Relaxed crystal structures

(NO2)BiF6 (Cmmm), relaxed in r2SCAN+rVV10:
{"group": "Cmmm", "cell": {"a": 6.91, "b": 6.879, "c": 5.71}, "sites": [["Bi", "2a", 0, 0, 0], ["N", "2c", 0.5, 0, 0.5], ["O", "4j", 0, 0.3376, 0.5], ["F", "4i", 0, 0.2896, 0], ["F", "8o", 0.1992, 0, 0.2562]]}

Ba2LaBiO6 (C2/m), relaxed in r2SCAN+rVV10:
{"group": "I2/m", "cell": {"a": 6.257, "b": 6.179, "c": 8.733, "beta": 89.3}, "sites": [["Ba", "4i", 0.5079, 0, 0.2525], ["La", "2c", 0, 0, 0.5], ["Bi", "2a", 0, 0, 0], ["O", "4i", 0.0778, 0, 0.2344], ["O", "8j", 0.2333, 0.2391, -0.0431]]}

Ba2LuBiO6 (Fm-3m), relaxed in r2SCAN+rVV10:
{"group": "Fm-3m", "cell": {"a": 8.52}, "sites": [["Ba", "8c", 0.25, 0.25, 0.25], ["Lu", "4b", 0.5, 0.5, 0.5], ["Bi", "4a", 0, 0, 0], ["O", "24e", 0.2451, 0, 0]]}

Ra2YBiO6 (Fm-3m), relaxed in r2SCAN+rVV10:
{"group": "Fm-3m", "cell": {"a": 8.661}, "sites": [["Ra", "8c", 0.25, 0.25, 0.25], ["Y", "4b", 0.5, 0.5, 0.5], ["Bi", "4a", 0, 0, 0], ["O", "24e", 0.2428, 0, 0]]}

Ra2NdBiO6 (C2/m), relaxed in r2SCAN+rVV10:
{"group": "I2/m", "cell": {"a": 6.25, "b": 6.221, "c": 8.794, "beta": 89.92}, "sites": [["Ra", "4i", 0.5011, 0, 0.2505], ["Nd", "2c", 0, 0, 0.5], ["Bi", "2a", 0, 0, 0], ["O", "4i", 0.0399, 0, 0.2376], ["O", "8j", 0.2371, 0.2386, -0.0209]]}

Ra2LuBiO6 (Fm-3m), relaxed in r2SCAN+rVV10:
{"group": "Fm-3m", "cell": {"a": 8.603}, "sites": [["Ra", "8c", 0.25, 0.25, 0.25], ["Lu", "4b", 0.5, 0.5, 0.5], ["Bi", "4a", 0, 0, 0], ["O", "24e", 0.2449, 0, 0]]}

Ra2DyBiO6 (Fm-3m), relaxed in r2SCAN+rVV10:
{"group": "Fm-3m", "cell": {"a": 8.658}, "sites": [["Ra", "8c", 0.25, 0.25, 0.25], ["Dy", "4b", 0.5, 0.5, 0.5], ["Bi", "4a", 0, 0, 0], ["O", "24e", 0.2429, 0, 0]]}

Cs3BiO4 (I-42m), relaxed in r2SCAN+rVV10:
{"group": "I-42m", "cell": {"a": 7.32, "c": 7.932}, "sites": [["Bi", "2a", 0, 0, 0], ["Cs", "2b", 0, 0, 0.5], ["Cs", "4d", 0, 0.5, 0.25], ["O", "8i", 0.1602, 0.1602, 0.1427]]}
